Relaxed structures from a DFT study of W at the (21-31) twin boundary in hcp Ru

They can include metastable forms and reference structures, such as a clean host or a free molecule. Learned potentials proposed many of the starting structures, and made any amorphous part.

A slab (Ru167W, net moment 7.4 μB), relaxed in r2SCAN with the first 24 atoms held:
168
Lattice="8.6692 6.1701 0 -6.474 6.1701 0 0 0 36.56" pbc="T T F"
Ru -3.426 5.297 16.71
Ru 1.621 5.297 16.71
Ru 6.669 5.297 16.71
Ru -2.357 2.965 16.772
Ru 2.691 2.965 16.772
Ru 1.265 9.135 16.772
Ru 0.242 3.263 17.549
Ru -1.184 9.433 17.549
Ru 3.864 9.433 17.549
Ru -5.107 6.9 17.895
Ru -0.059 6.9 17.895
Ru 4.989 6.9 17.895
Ru -2.416 6.271 18.692
Ru 2.632 6.271 18.692
Ru 7.679 6.271 18.692
Ru -1.924 2.556 19.03
Ru 3.123 2.556 19.03
Ru 1.697 8.726 19.03
Ru -0.541 4.71 19.712
Ru 4.506 4.71 19.712
Ru 3.08 10.88 19.712
Ru 0.541 2.297 19.809
Ru -0.885 8.467 19.809
Ru 4.162 8.467 19.809
Ru -5.606 5.986 6.491
W -0.615 5.952 6.546
Ru 4.5 5.993 6.493
Ru 0.583 3.603 6.617
Ru 4.204 9.744 6.62
Ru -0.889 9.751 6.607
Ru -1.948 3.937 7.236
Ru 3.101 3.961 7.242
Ru 1.698 10.112 7.257
Ru -0.89 1.527 7.417
Ru -2.31 7.693 7.398
Ru 2.738 7.702 7.415
Ru 1.649 1.753 8.113
Ru 5.265 7.907 8.119
Ru 0.23 7.954 8.072
Ru -3.789 5.569 8.194
Ru 1.251 5.58 8.195
Ru 6.314 5.559 8.198
Ru 3.801 5.822 8.94
Ru 2.36 11.987 8.939
Ru -1.266 5.808 8.964
Ru -0.171 3.411 9.072
Ru -1.597 9.587 9.074
Ru 3.458 9.581 9.082
Ru -2.705 3.727 9.818
Ru 2.352 3.712 9.816
Ru 0.925 9.903 9.824
Ru -3.044 7.488 9.985
Ru 2.007 7.489 9.971
Ru 7.054 7.489 9.976
Ru 0.906 1.621 10.698
Ru -0.518 7.787 10.694
Ru 4.528 7.784 10.705
Ru -4.493 5.388 10.826
Ru 0.557 5.385 10.833
Ru 5.603 5.385 10.829
Ru -1.97 5.671 11.575
Ru 3.083 5.669 11.557
Ru 1.653 11.837 11.554
Ru -0.89 3.262 11.706
Ru 4.16 3.26 11.705
Ru 2.735 9.43 11.709
Ru -3.42 3.567 12.402
Ru 1.628 3.57 12.402
Ru 0.203 9.739 12.402
Ru -3.767 7.319 12.571
Ru 1.283 7.316 12.566
Ru 6.331 7.315 12.571
Ru 0.184 1.431 13.314
Ru -1.24 7.601 13.313
Ru 3.804 7.598 13.316
Ru -5.233 5.206 13.442
Ru -0.182 5.207 13.448
Ru 4.864 5.205 13.445
Ru -2.699 5.507 14.165
Ru 2.348 5.505 14.167
Ru 7.395 5.504 14.167
Ru -1.616 3.085 14.281
Ru 3.431 3.085 14.281
Ru 2.005 9.255 14.281
Ru 0.882 3.382 14.972
Ru -0.544 9.553 14.973
Ru 4.504 9.553 14.971
Ru -4.456 7.173 15.222
Ru 0.592 7.174 15.223
Ru 5.64 7.173 15.223
Ru -0.496 1.285 15.955
Ru -0.885 5.069 16.048
Ru 4.163 5.07 16.05
Ru -1.922 7.455 15.955
Ru 3.126 7.456 15.956
Ru 2.737 11.239 16.048
Ru -3.024 4.407 20.518
Ru 2.023 4.407 20.518
Ru 0.597 10.577 20.518
Ru -4.125 6.786 20.627
Ru 0.923 6.786 20.627
Ru 5.97 6.786 20.627
Ru -0.169 0.356 21.377
Ru -1.596 6.526 21.377
Ru 3.452 6.526 21.377
Ru -1.253 2.749 21.593
Ru 3.794 2.749 21.593
Ru 2.368 8.919 21.593
Ru 1.266 2.454 22.278
Ru -0.16 8.624 22.278
Ru 4.887 8.624 22.278
Ru -4.869 4.863 22.37
Ru 0.179 4.862 22.37
Ru 5.226 4.862 22.37
Ru -2.346 4.566 23.111
Ru 2.702 4.566 23.111
Ru 1.276 10.736 23.111
Ru -3.411 6.968 23.261
Ru 1.637 6.968 23.261
Ru 6.685 6.968 23.261
Ru 0.539 0.504 23.982
Ru -0.888 6.674 23.982
Ru 4.16 6.674 23.982
Ru -0.539 2.925 24.152
Ru -1.965 9.095 24.152
Ru 3.083 9.095 24.152
Ru 1.99 2.623 24.859
Ru 0.563 8.793 24.859
Ru 5.611 8.793 24.859
Ru -4.138 5.031 24.991
Ru 0.91 5.031 24.991
Ru 5.958 5.031 24.991
Ru -1.613 4.742 25.731
Ru 3.435 4.742 25.731
Ru 2.008 10.912 25.731
Ru -2.683 7.146 25.862
Ru 2.365 7.146 25.862
Ru 7.413 7.146 25.862
Ru -5.206 6.845 26.582
Ru -0.158 6.845 26.582
Ru 4.89 6.845 26.582
Ru 0.179 3.086 26.747
Ru -1.247 9.256 26.747
Ru 3.801 9.256 26.747
Ru -2.333 2.772 27.479
Ru 2.715 2.772 27.479
Ru 1.288 8.942 27.479
Ru -3.43 5.179 27.615
Ru 1.618 5.179 27.615
Ru 6.666 5.179 27.615
Ru -0.52 1.114 28.449
Ru -0.904 4.925 28.359
Ru 4.144 4.925 28.359
Ru -1.947 7.284 28.449
Ru 3.101 7.284 28.45
Ru 2.718 11.095 28.359
Ru -4.483 7.059 29.141
Ru 0.564 7.058 29.141
Ru 5.612 7.058 29.141
Ru 0.95 3.299 29.302
Ru -0.476 9.469 29.302
Ru 4.572 9.469 29.302
Ru -1.595 2.935 29.937
Ru 3.453 2.935 29.937
Ru 2.026 9.105 29.937
Ru -2.725 5.342 30.063
Ru 2.322 5.341 30.063
Ru 7.37 5.342 30.063

A slab (Ru167W, net moment 2.9 μB), relaxed in r2SCAN with the first 24 atoms held:
168
Lattice="8.6692 6.1701 0 -6.474 6.1701 0 0 0 36.56" pbc="T T F"
Ru -3.426 5.297 16.71
Ru 1.621 5.297 16.71
Ru 6.669 5.297 16.71
Ru -2.357 2.965 16.772
Ru 2.691 2.965 16.772
Ru 1.265 9.135 16.772
Ru 0.242 3.263 17.549
Ru -1.184 9.433 17.549
Ru 3.864 9.433 17.549
Ru -5.107 6.9 17.895
Ru -0.059 6.9 17.895
Ru 4.989 6.9 17.895
Ru -2.416 6.271 18.692
Ru 2.632 6.271 18.692
Ru 7.679 6.271 18.692
Ru -1.924 2.556 19.03
Ru 3.123 2.556 19.03
Ru 1.697 8.726 19.03
Ru -0.541 4.71 19.712
Ru 4.506 4.71 19.712
Ru 3.08 10.88 19.712
Ru 0.541 2.297 19.809
Ru -0.885 8.467 19.809
Ru 4.162 8.467 19.809
Ru -5.609 5.988 6.494
Ru -0.56 5.984 6.496
Ru 4.49 5.985 6.495
Ru 0.568 3.568 6.617
Ru -0.846 9.749 6.623
Ru 4.199 9.741 6.618
Ru -1.928 3.945 7.256
Ru 3.121 3.941 7.257
Ru 1.694 10.115 7.255
Ru -0.901 1.529 7.425
Ru -2.319 7.7 7.419
Ru 2.723 7.699 7.423
Ru 1.646 1.754 8.111
Ru 0.218 7.919 8.11
Ru 5.265 7.921 8.115
Ru -3.785 5.567 8.197
Ru 1.265 5.563 8.196
Ru 6.312 5.565 8.199
Ru -1.263 5.82 8.944
Ru 3.785 5.819 8.943
Ru 2.359 11.989 8.944
Ru -0.166 3.413 9.081
Ru -1.591 9.58 9.082
Ru 3.456 9.583 9.082
Ru -2.703 3.725 9.814
Ru 2.346 3.725 9.814
Ru 0.92 9.895 9.815
Ru -3.04 7.487 9.978
Ru 2.008 7.486 9.977
Ru 7.056 7.487 9.979
Ru 0.91 1.617 10.702
Ru -0.517 7.786 10.703
Ru 4.53 7.786 10.702
Ru -4.491 5.386 10.828
Ru 0.556 5.385 10.828
Ru 5.604 5.386 10.828
Ru -1.967 5.671 11.559
Ru 3.081 5.671 11.559
Ru 1.655 11.841 11.559
Ru -0.89 3.261 11.706
Ru 4.158 3.261 11.706
Ru 2.732 9.43 11.706
Ru -3.419 3.569 12.402
Ru 1.629 3.568 12.402
Ru 0.203 9.738 12.402
Ru -3.765 7.316 12.571
Ru 1.283 7.316 12.572
Ru 6.33 7.316 12.572
Ru 0.184 1.43 13.315
Ru -1.242 7.599 13.315
Ru 3.805 7.599 13.315
Ru -5.232 5.206 13.444
Ru -0.184 5.205 13.444
Ru 4.863 5.206 13.444
Ru -2.7 5.505 14.167
Ru 2.348 5.504 14.168
Ru 7.395 5.505 14.168
Ru -1.617 3.085 14.281
Ru 3.431 3.084 14.281
Ru 2.005 9.255 14.281
Ru 0.881 3.383 14.972
Ru -0.545 9.552 14.972
Ru 4.503 9.553 14.972
Ru -4.456 7.173 15.223
Ru 0.592 7.173 15.223
Ru 5.639 7.173 15.223
Ru -0.496 1.285 15.956
Ru -0.884 5.07 16.049
Ru 4.163 5.069 16.049
Ru -1.922 7.455 15.956
Ru 3.125 7.455 15.956
Ru 2.737 11.24 16.049
Ru -3.025 4.408 20.517
Ru 2.024 4.408 20.518
Ru 0.596 10.577 20.517
Ru -4.125 6.786 20.625
Ru 0.923 6.786 20.627
Ru 5.971 6.785 20.627
Ru -0.17 0.356 21.377
Ru -1.595 6.525 21.377
Ru 3.452 6.527 21.375
Ru -1.255 2.748 21.591
Ru 3.794 2.749 21.594
Ru 2.367 8.92 21.592
Ru 1.265 2.452 22.276
Ru -0.16 8.625 22.278
Ru 4.887 8.623 22.28
Ru -4.868 4.863 22.373
Ru 0.18 4.86 22.368
Ru 5.225 4.863 22.371
Ru -2.345 4.566 23.112
Ru 2.702 4.566 23.115
Ru 1.275 10.736 23.11
Ru -3.409 6.968 23.263
Ru 1.635 6.969 23.263
Ru 6.687 6.971 23.262
Ru 0.539 0.504 23.985
Ru -0.879 6.671 23.977
Ru 4.161 6.681 23.98
Ru 3.084 9.097 24.149
Ru -0.539 2.923 24.154
Ru -1.965 9.094 24.158
Ru 1.99 2.63 24.85
Ru 0.57 8.794 24.855
Ru 5.61 8.794 24.862
Ru -4.139 5.031 24.993
Ru 0.908 5.031 24.995
Ru 5.954 5.03 24.989
Ru -1.613 4.744 25.735
Ru 3.429 4.748 25.724
Ru 1.999 10.903 25.724
Ru -2.685 7.145 25.864
Ru 2.361 7.147 25.866
Ru 7.409 7.145 25.864
Ru -5.212 6.835 26.595
Ru 4.887 6.846 26.586
Ru -0.176 6.856 26.586
Ru 0.172 3.082 26.744
Ru 3.796 9.258 26.745
Ru -1.238 9.262 26.752
Ru -2.347 2.777 27.484
W 2.708 2.771 27.497
Ru 1.294 8.943 27.487
Ru -3.432 5.183 27.625
Ru 1.619 5.187 27.621
Ru 6.665 5.18 27.615
Ru -0.892 4.909 28.355
Ru 4.149 4.927 28.385
Ru 3.097 7.288 28.448
Ru 2.712 11.097 28.355
Ru -0.524 1.12 28.454
Ru -1.934 7.269 28.477
Ru 0.572 7.06 29.149
Ru 5.606 7.065 29.145
Ru -4.496 7.038 29.163
Ru 0.95 3.291 29.331
Ru -0.469 9.477 29.308
Ru 4.567 9.475 29.303
Ru -1.628 2.925 29.948
Ru 2.026 9.112 29.95
Ru 3.471 2.953 29.959
Ru -2.704 5.337 30.072
Ru 2.321 5.358 30.075
Ru 7.371 5.352 30.068

A slab (Ru167W, net moment 0.4 μB), relaxed in r2SCAN with the first 24 atoms held:
168
Lattice="8.6692 6.1701 0 -6.474 6.1701 0 0 0 36.56" pbc="T T F"
Ru -3.426 5.297 16.71
Ru 1.621 5.297 16.71
Ru 6.669 5.297 16.71
Ru -2.357 2.965 16.772
Ru 2.691 2.965 16.772
Ru 1.265 9.135 16.772
Ru 0.242 3.263 17.549
Ru -1.184 9.433 17.549
Ru 3.864 9.433 17.549
Ru -5.107 6.9 17.895
Ru -0.059 6.9 17.895
Ru 4.989 6.9 17.895
Ru -2.416 6.271 18.692
Ru 2.632 6.271 18.692
Ru 7.679 6.271 18.692
Ru -1.924 2.556 19.03
Ru 3.123 2.556 19.03
Ru 1.697 8.726 19.03
Ru -0.541 4.71 19.712
Ru 4.506 4.71 19.712
Ru 3.08 10.88 19.712
Ru 0.541 2.297 19.809
Ru -0.885 8.467 19.809
Ru 4.162 8.467 19.809
Ru -5.609 5.988 6.494
Ru -0.56 5.984 6.496
Ru 4.49 5.985 6.495
Ru 0.568 3.568 6.617
Ru -0.846 9.749 6.623
Ru 4.199 9.742 6.618
Ru -1.929 3.944 7.256
Ru 3.121 3.941 7.258
Ru 1.694 10.115 7.255
Ru -0.9 1.529 7.425
Ru -2.318 7.7 7.419
Ru 2.724 7.699 7.423
Ru 1.646 1.754 8.111
Ru 0.218 7.919 8.11
Ru 5.266 7.922 8.115
Ru -3.785 5.566 8.197
Ru 1.265 5.562 8.197
Ru 6.312 5.565 8.199
Ru -1.263 5.819 8.944
Ru 3.785 5.818 8.943
Ru 2.359 11.989 8.943
Ru -0.166 3.412 9.081
Ru -1.591 9.58 9.082
Ru 3.456 9.583 9.081
Ru -2.702 3.725 9.815
Ru 2.347 3.725 9.815
Ru 0.921 9.894 9.816
Ru -3.04 7.487 9.979
Ru 2.007 7.486 9.977
Ru 7.056 7.486 9.979
Ru 0.91 1.617 10.702
Ru -0.517 7.786 10.703
Ru 4.53 7.786 10.702
Ru -4.491 5.386 10.828
Ru 0.556 5.385 10.828
Ru 5.604 5.386 10.828
Ru -1.967 5.671 11.559
Ru 3.081 5.671 11.559
Ru 1.655 11.841 11.559
Ru -0.89 3.261 11.706
Ru 4.158 3.26 11.707
Ru 2.732 9.43 11.706
Ru -3.419 3.569 12.402
Ru 1.629 3.568 12.402
Ru 0.203 9.738 12.402
Ru -3.765 7.316 12.571
Ru 1.283 7.316 12.572
Ru 6.33 7.316 12.572
Ru 0.184 1.429 13.315
Ru -1.242 7.599 13.315
Ru 3.805 7.599 13.315
Ru -5.232 5.206 13.444
Ru -0.184 5.205 13.444
Ru 4.863 5.205 13.444
Ru -2.7 5.505 14.168
Ru 2.348 5.504 14.168
Ru 7.395 5.505 14.168
Ru -1.617 3.084 14.281
Ru 3.431 3.084 14.281
Ru 2.005 9.254 14.281
Ru 0.881 3.383 14.972
Ru -0.545 9.553 14.972
Ru 4.503 9.553 14.972
Ru -4.456 7.173 15.224
Ru 0.591 7.173 15.223
Ru 5.639 7.173 15.223
Ru -0.497 1.285 15.956
Ru -0.884 5.069 16.049
Ru 4.163 5.069 16.049
Ru -1.922 7.455 15.957
Ru 3.125 7.455 15.956
Ru 2.737 11.24 16.049
Ru -3.024 4.406 20.523
Ru 2.023 4.407 20.519
Ru 0.598 10.577 20.519
Ru -4.125 6.786 20.628
Ru 0.923 6.786 20.626
Ru 5.971 6.785 20.627
Ru -0.169 0.356 21.378
Ru -1.595 6.526 21.375
Ru 3.452 6.526 21.378
Ru -1.253 2.747 21.591
Ru 3.796 2.75 21.593
Ru 2.368 8.919 21.594
Ru 1.268 2.455 22.277
Ru -0.159 8.626 22.276
Ru 4.887 8.624 22.277
Ru -4.872 4.862 22.37
Ru 0.178 4.863 22.371
Ru 5.226 4.864 22.371
Ru -2.347 4.564 23.105
Ru 2.703 4.567 23.113
Ru 1.276 10.735 23.114
Ru -3.41 6.965 23.257
Ru 1.635 6.968 23.261
Ru 6.684 6.968 23.263
Ru 0.539 0.505 23.982
Ru -0.888 6.673 23.984
Ru 4.159 6.673 23.981
Ru -0.538 2.926 24.153
Ru -1.965 9.096 24.154
Ru 3.085 9.099 24.154
Ru 1.995 2.621 24.855
Ru 0.566 8.795 24.863
Ru 5.611 8.794 24.866
Ru -4.137 5.03 24.992
Ru 0.908 5.029 24.994
Ru 5.96 5.033 24.989
Ru -1.61 4.749 25.728
Ru 3.438 4.744 25.728
Ru 2.008 10.913 25.731
Ru -2.683 7.147 25.862
Ru 2.363 7.143 25.864
Ru 7.412 7.145 25.865
Ru -5.208 6.848 26.584
Ru -0.168 6.849 26.575
Ru 4.886 6.839 26.583
Ru 0.184 3.074 26.738
Ru 3.796 9.252 26.749
Ru -1.251 9.26 26.753
Ru -2.337 2.772 27.489
Ru 2.694 2.782 27.475
Ru 1.285 8.949 27.483
Ru -3.437 5.175 27.613
Ru 1.629 5.186 27.618
Ru 6.662 5.181 27.612
W -0.919 4.91 28.427
Ru 4.141 4.924 28.375
Ru -1.961 7.296 28.438
Ru 3.095 7.287 28.45
Ru 2.711 11.103 28.365
Ru -0.524 1.121 28.457
Ru -4.468 7.032 29.131
Ru 5.601 7.05 29.139
Ru 0.564 7.078 29.145
Ru 0.943 3.282 29.318
Ru -0.482 9.478 29.308
Ru 4.572 9.472 29.304
Ru 3.46 2.936 29.948
Ru 2.03 9.115 29.947
Ru -1.605 2.928 29.969
Ru -2.731 5.345 30.1
Ru 2.282 5.342 30.071
Ru 7.37 5.35 30.065

A slab (Ru167W, net moment 1.6 μB), relaxed in r2SCAN with the first 24 atoms held:
168
Lattice="8.6692 6.1701 0 -6.474 6.1701 0 0 0 36.56" pbc="T T F"
Ru -3.426 5.297 16.71
Ru 1.621 5.297 16.71
Ru 6.669 5.297 16.71
Ru -2.357 2.965 16.772
Ru 2.691 2.965 16.772
Ru 1.265 9.135 16.772
Ru 0.242 3.263 17.549
Ru -1.184 9.433 17.549
Ru 3.864 9.433 17.549
Ru -5.107 6.9 17.895
Ru -0.059 6.9 17.895
Ru 4.989 6.9 17.895
Ru -2.416 6.271 18.692
Ru 2.632 6.271 18.692
Ru 7.679 6.271 18.692
Ru -1.924 2.556 19.03
Ru 3.123 2.556 19.03
Ru 1.697 8.726 19.03
Ru -0.541 4.71 19.712
Ru 4.506 4.71 19.712
Ru 3.08 10.88 19.712
Ru 0.541 2.297 19.809
Ru -0.885 8.467 19.809
Ru 4.162 8.467 19.809
W -0.611 5.949 6.544
Ru -5.61 5.987 6.491
Ru 4.501 5.995 6.491
Ru 0.581 3.604 6.618
Ru 4.197 9.737 6.615
Ru -0.883 9.754 6.607
Ru -1.948 3.936 7.238
Ru 3.102 3.96 7.241
Ru 1.697 10.115 7.256
Ru -0.89 1.527 7.418
Ru -2.306 7.692 7.395
Ru 2.73 7.7 7.419
Ru 1.651 1.753 8.111
Ru 0.229 7.949 8.075
Ru 5.265 7.909 8.12
Ru -3.789 5.569 8.192
Ru 1.253 5.577 8.196
Ru 6.313 5.561 8.198
Ru 3.801 5.821 8.939
Ru 2.36 11.988 8.94
Ru -1.266 5.808 8.963
Ru -0.171 3.409 9.072
Ru -1.596 9.586 9.074
Ru 3.457 9.582 9.081
Ru -2.706 3.727 9.817
Ru 2.352 3.712 9.817
Ru 0.924 9.903 9.823
Ru -3.045 7.487 9.984
Ru 2.007 7.488 9.97
Ru 7.054 7.489 9.976
Ru 0.907 1.621 10.698
Ru -0.519 7.786 10.694
Ru 4.528 7.784 10.704
Ru -4.493 5.387 10.826
Ru 0.556 5.385 10.833
Ru 5.603 5.385 10.829
Ru -1.97 5.671 11.574
Ru 3.083 5.669 11.557
Ru 1.653 11.837 11.554
Ru -0.891 3.262 11.706
Ru 4.16 3.26 11.705
Ru 2.735 9.43 11.709
Ru -3.421 3.567 12.402
Ru 1.629 3.569 12.401
Ru 0.203 9.739 12.402
Ru -3.766 7.319 12.571
Ru 1.283 7.316 12.567
Ru 6.331 7.315 12.57
Ru 0.184 1.431 13.314
Ru -1.241 7.6 13.313
Ru 3.804 7.598 13.316
Ru -5.233 5.206 13.442
Ru -0.182 5.207 13.448
Ru 4.863 5.205 13.445
Ru -2.699 5.506 14.165
Ru 2.348 5.505 14.166
Ru 7.395 5.504 14.167
Ru -1.616 3.085 14.281
Ru 3.431 3.085 14.281
Ru 2.005 9.255 14.281
Ru 0.882 3.382 14.972
Ru -0.545 9.553 14.972
Ru 4.504 9.553 14.971
Ru -4.456 7.173 15.222
Ru 0.592 7.174 15.223
Ru 5.64 7.173 15.223
Ru -0.496 1.285 15.955
Ru -0.885 5.069 16.047
Ru 4.163 5.07 16.05
Ru -1.922 7.455 15.955
Ru 3.126 7.456 15.956
Ru 2.737 11.239 16.048
Ru -3.024 4.407 20.518
Ru 2.023 4.407 20.519
Ru 0.597 10.577 20.518
Ru -4.125 6.786 20.627
Ru 0.923 6.786 20.627
Ru 5.971 6.786 20.627
Ru -0.169 0.356 21.378
Ru -1.595 6.526 21.378
Ru 3.452 6.526 21.378
Ru -1.253 2.749 21.593
Ru 3.794 2.749 21.593
Ru 2.368 8.92 21.593
Ru 1.266 2.454 22.278
Ru -0.16 8.624 22.278
Ru 4.888 8.624 22.278
Ru -4.869 4.862 22.37
Ru 0.179 4.863 22.371
Ru 5.226 4.863 22.37
Ru -2.346 4.566 23.111
Ru 2.702 4.566 23.111
Ru 1.276 10.736 23.112
Ru -3.411 6.968 23.261
Ru 1.636 6.968 23.261
Ru 6.684 6.968 23.261
Ru 0.538 0.504 23.981
Ru -0.888 6.674 23.981
Ru 4.16 6.674 23.982
Ru -0.538 2.925 24.153
Ru -1.965 9.096 24.152
Ru 3.083 9.095 24.153
Ru 1.99 2.623 24.861
Ru 0.564 8.793 24.861
Ru 5.611 8.793 24.86
Ru -4.138 5.031 24.991
Ru 0.91 5.031 24.991
Ru 5.958 5.031 24.991
Ru -1.613 4.742 25.731
Ru 3.435 4.742 25.731
Ru 2.008 10.912 25.73
Ru -2.683 7.146 25.862
Ru 2.366 7.146 25.863
Ru 7.413 7.145 25.861
Ru -5.206 6.844 26.583
Ru -0.158 6.845 26.582
Ru 4.89 6.846 26.582
Ru 0.179 3.086 26.747
Ru -1.249 9.256 26.748
Ru 3.8 9.256 26.748
Ru -2.333 2.771 27.479
Ru 2.714 2.773 27.479
Ru 1.287 8.943 27.479
Ru -3.43 5.179 27.616
Ru 1.618 5.178 27.616
Ru 6.666 5.179 27.615
Ru -0.522 1.111 28.449
Ru -0.902 4.924 28.359
Ru 4.144 4.926 28.36
Ru -1.949 7.282 28.445
Ru 3.101 7.285 28.448
Ru 2.72 11.092 28.361
Ru -4.49 7.056 29.139
Ru 0.555 7.056 29.137
Ru 5.611 7.057 29.143
Ru 0.953 3.303 29.304
Ru -0.475 9.473 29.302
Ru 4.575 9.469 29.301
Ru -1.59 2.937 29.938
Ru 3.455 2.931 29.943
Ru 2.02 9.098 29.943
Ru -2.723 5.345 30.065
Ru 2.32 5.348 30.066
Ru 7.37 5.344 30.064
